Relaxed point defects in GaSn2Bi (I-42d)

Each is one defect in a periodic cell, named by the atoms that it adds and removes. Nearby atoms may have rearranged, and its site needn't be the most stable one. Unless it was free, the lattice is the bulk crystal's, which may come from another functional.

One interstitial H atom (Bi2Ga2HSn4), relaxed in r2SCAN+rVV10 with the lattice free:
9
Lattice="-0.0341 6.5355 0.0205 -6.5515 -6.5013 -0.0303 -16.3692 -16.2323 6.5311" pbc="T T T"
Ga -6.573 -6.356 -0.012
Sn -5.093 -4.821 1.551
Sn -7.914 -1.505 1.594
Ga -12.941 -9.579 3.038
Bi -9.896 -6.542 3.185
H -14.018 -10.596 3.887
Sn -18.004 -14.898 4.838
Sn -15.082 -11.416 5.211
Bi -19.536 -12.968 6.516
